Relaxed structures from a DFT study of AlH(CH3) adsorbed on Al-terminated Al3Ta(110)

They can include metastable forms and reference structures, such as a clean host or a free molecule. Learned potentials proposed many of the starting structures, and made any amorphous part.

A slab (Al67CH4Ta18), relaxed in rev-vdW-DF2 with the first 48 atoms held:
90
Lattice="10.8783 0 0 -2.7196 12.8247 0 0 0 25" pbc="T T F"
Al 1.36 2.138 6
Al 4.079 2.138 6
Al 6.799 2.138 6
Al 9.518 2.138 6
Al -1.36 6.412 6
Al 1.36 6.412 6
Al 4.079 6.412 6
Al 6.799 6.412 6
Al -1.36 10.687 6
Al 1.36 10.687 6
Al 4.079 10.687 6
Al 6.799 10.687 6
Al 0 0 7.36
Ta 2.72 0 7.36
Al 5.439 0 7.36
Ta 8.159 0 7.36
Ta 0 4.275 7.36
Al 2.72 4.275 7.36
Ta 5.439 4.275 7.36
Al 8.159 4.275 7.36
Al 0 8.55 7.36
Ta 2.72 8.55 7.36
Al 5.439 8.55 7.36
Ta 8.159 8.55 7.36
Al 1.36 2.138 8.72
Al 4.079 2.138 8.72
Al 6.799 2.138 8.72
Al 9.518 2.138 8.72
Al -1.36 6.412 8.72
Al 1.36 6.412 8.72
Al 4.079 6.412 8.72
Al 6.799 6.412 8.72
Al -1.36 10.687 8.72
Al 1.36 10.687 8.72
Al 4.079 10.687 8.72
Al 6.799 10.687 8.72
Ta 0 0 10.079
Al 2.72 0 10.079
Ta 5.439 0 10.079
Al 8.159 0 10.079
Al 0 4.275 10.079
Ta 2.72 4.275 10.079
Al 5.439 4.275 10.079
Ta 8.159 4.275 10.079
Ta 0 8.55 10.079
Al 2.72 8.55 10.079
Ta 5.439 8.55 10.079
Al 8.159 8.55 10.079
Al 1.364 2.136 11.413
Al 4.081 2.135 11.411
Al 6.798 2.134 11.412
Al 9.519 2.142 11.413
Al 1.357 6.407 11.402
Al 4.076 6.41 11.408
Al 6.804 6.422 11.417
Al 9.517 6.412 11.435
Al -1.36 10.685 11.412
Al 1.359 10.686 11.416
Al 4.078 10.688 11.413
Al 6.798 10.691 11.395
Ta 2.724 0.002 12.789
Ta 8.157 0.007 12.788
Ta 0.017 4.278 12.783
Ta 5.442 4.266 12.78
Ta 2.717 8.548 12.784
Ta 8.153 8.561 12.796
Al 0.001 0.013 13.015
Al 2.733 4.264 12.998
Al 8.167 4.275 13.02
Al 0 8.518 12.988
Al 5.426 8.547 12.975
Al 2.72 12.823 13.009
Al 1.408 6.391 14.026
Al 6.769 6.373 14.043
Al -1.335 10.716 14.04
Al 6.777 10.713 14.013
Al 1.36 2.146 14.052
Al 4.081 2.135 14.051
Al 6.802 2.138 14.051
Al 9.525 2.144 14.056
Al 4.086 6.41 14.053
Al 1.363 10.68 14.058
Al 4.073 10.687 14.053
Al -1.294 6.329 14.179
Al 8.355 8.268 15.461
H -1.371 6.924 15.812
C 7.816 8.787 17.28
H 6.922 9.43 17.259
H 8.62 9.347 17.784
H 7.591 7.901 17.892
